Relaxed surfaces of GaAl2N3 (Cmc21)

Miller indices refer to the conventional cell with roughly a = 9.4 Å, b = 5.4 Å, c = 5.1 Å. A slab's termination, or an adsorbate's site, needn't be the most stable one. Unless it was free, the lattice is the bulk crystal's, which may come from another functional.

A (100) slab (12 Al, 6 Ga and 18 N atoms), relaxed in r2SCAN with the first 12 atoms held:
36
Lattice="5.0562 0 0 0 5.4204 0 0 0 26.4514" pbc="T T F"
Al 2.533 0.898 11.666
N 4.43 0.88 11.695
Al 0.005 4.522 11.666
N 1.901 4.54 11.695
Al 0.005 1.812 13.21
N 1.901 1.83 13.181
Al 2.533 3.609 13.21
N 4.43 3.59 13.181
Ga 2.535 0.916 14.786
N 4.494 0.948 14.786
Ga 0.007 4.505 14.786
N 1.966 4.473 14.786
N 1.861 1.829 7.015
N 4.389 3.591 7.015
Al 0.094 1.979 7.178
Al 2.622 3.441 7.178
Al 2.519 0.887 8.463
N 4.416 0.88 8.478
N 1.888 4.54 8.478
Al 5.047 4.534 8.463
Ga 0.009 1.801 10.103
N 1.97 1.752 10.087
Ga 2.537 3.62 10.103
N 4.498 3.669 10.087
Al 0.007 1.817 16.35
N 1.907 1.821 16.394
Al 2.535 3.604 16.35
N 4.435 3.6 16.394
N 4.421 0.881 17.886
N 1.893 4.54 17.886
Al 2.528 0.885 17.951
Al 0 4.536 17.951
Ga 0.119 1.959 19.297
Ga 2.647 3.462 19.297
N 1.933 1.763 19.477
N 4.461 3.658 19.477

A (110) slab (12 Al, 6 Ga and 18 N atoms), relaxed in r2SCAN:
36
Lattice="5.0562 0 0 0 5.4217 0 0 0 26.4606" pbc="T T F"
N 4.449 3.181 7.009
N 1.862 5.013 6.99
Ga 2.631 3.343 7.174
Al 0.098 4.823 7.167
Al 2.519 0.477 8.479
N 4.414 0.478 8.483
Al 5.045 2.245 8.492
N 1.884 2.241 8.569
N 4.427 3.107 10.095
Al 2.528 3.156 10.113
Ga 0.003 4.958 10.102
N 1.965 4.959 10.057
Ga 2.529 0.458 11.673
N 4.489 0.472 11.704
N 1.896 2.306 11.668
Al 5.055 2.269 11.66
Al 2.529 3.171 13.221
N 4.426 3.183 13.189
Al 0.001 4.96 13.239
N 1.897 4.948 13.272
Al 2.527 0.441 14.801
N 4.424 0.404 14.792
N 1.961 2.237 14.757
Ga 0.001 2.251 14.788
Al 5.056 4.975 16.347
Ga 2.531 3.173 16.358
N 4.493 3.172 16.403
N 1.899 5.025 16.366
N 4.412 0.469 17.892
Al 2.517 0.465 17.968
N 1.886 2.232 17.977
Al 5.047 2.233 17.982
Al 2.626 3.308 19.294
Ga 0.103 4.789 19.287
N 4.39 3.118 19.47
N 1.921 4.95 19.451

A (310) slab (16 Al, 8 Ga and 24 N atoms), relaxed in r2SCAN:
48
Lattice="5.0562 0 0 0 9.3891 0 0 0 23.0216" pbc="T T F"
N 1.945 3.876 7.01
N 1.872 7.083 7.019
N 1.872 0.785 7.089
Ga 0.15 3.901 7.247
Al 0.127 7.058 7.248
Al 0.124 0.776 7.272
Al 2.501 2.329 7.824
Ga 2.499 5.495 7.8
Al 2.496 8.613 7.799
N 4.394 8.606 7.833
N 4.399 2.313 7.913
N 4.453 5.511 7.91
Al 0.008 2.36 9.742
N 1.895 2.388 9.684
N 1.963 8.569 9.682
Al 0.005 5.474 9.755
N 1.888 5.478 9.755
Ga 0.017 8.595 9.751
Ga 2.518 0.794 10.59
N 4.482 0.82 10.629
Al 2.516 3.917 10.573
N 4.416 3.912 10.562
Al 2.516 7.028 10.591
N 4.417 7.002 10.631
Al 5.044 0.777 12.448
N 1.954 3.874 12.393
Ga 5.046 3.9 12.432
N 1.889 7.081 12.391
Al 5.044 7.055 12.43
N 1.888 0.782 12.459
Al 2.536 2.334 13.28
N 4.423 2.306 13.337
Ga 2.545 5.488 13.271
N 4.491 5.514 13.34
Al 2.533 8.609 13.266
N 4.416 8.605 13.267
N 1.871 2.381 15.109
N 1.925 8.572 15.112
Al 5.029 2.365 15.198
N 1.866 5.477 15.189
Al 5.024 5.47 15.223
Ga 5.027 8.588 15.221
Al 2.652 3.917 15.75
Ga 2.679 0.793 15.775
Al 2.655 7.025 15.773
N 4.4 3.909 15.932
N 4.473 0.818 16.011
N 4.4 7 16.003

A (010) slab (16 Al, 8 Ga and 24 N atoms), relaxed in r2SCAN:
48
Lattice="5.0562 0 0 0 9.3914 0 0 0 23.021" pbc="T T F"
N 4.4 1.606 7.018
N 4.4 7.785 7.018
N 4.472 4.696 7.082
Al 2.655 1.571 7.249
Al 2.655 7.821 7.249
Ga 2.676 4.696 7.272
N 1.919 0 7.833
Ga 5.019 0 7.776
Al 5.03 3.118 7.822
Al 5.03 6.273 7.822
N 1.872 3.095 7.914
N 1.872 6.296 7.914
Al 2.537 3.121 9.743
N 4.424 3.09 9.684
Al 2.537 6.27 9.743
N 4.424 6.301 9.684
Ga 2.541 0 9.763
N 4.483 0 9.75
N 1.889 1.604 10.631
Al 5.044 1.572 10.59
N 1.954 4.696 10.563
Ga 5.046 4.696 10.571
N 1.889 7.787 10.631
Al 5.044 7.819 10.59
Al 2.516 1.572 12.431
N 4.417 1.604 12.39
Ga 2.518 4.696 12.45
Al 2.516 7.819 12.431
N 4.417 7.787 12.39
N 4.482 4.696 12.458
Ga 0.013 0 13.258
N 1.955 0 13.271
Al 0.009 3.121 13.278
N 1.895 3.09 13.337
Al 0.009 6.27 13.278
N 1.895 6.301 13.337
N 4.4 3.095 15.107
N 4.4 6.296 15.107
Ga 2.491 0 15.245
N 4.447 0 15.188
Al 2.502 3.118 15.199
Al 2.502 6.273 15.199
Ga 0.148 4.696 15.749
Al 0.127 1.571 15.772
Al 0.127 7.821 15.772
N 1.944 4.696 15.939
N 1.872 1.606 16.003
N 1.872 7.785 16.003
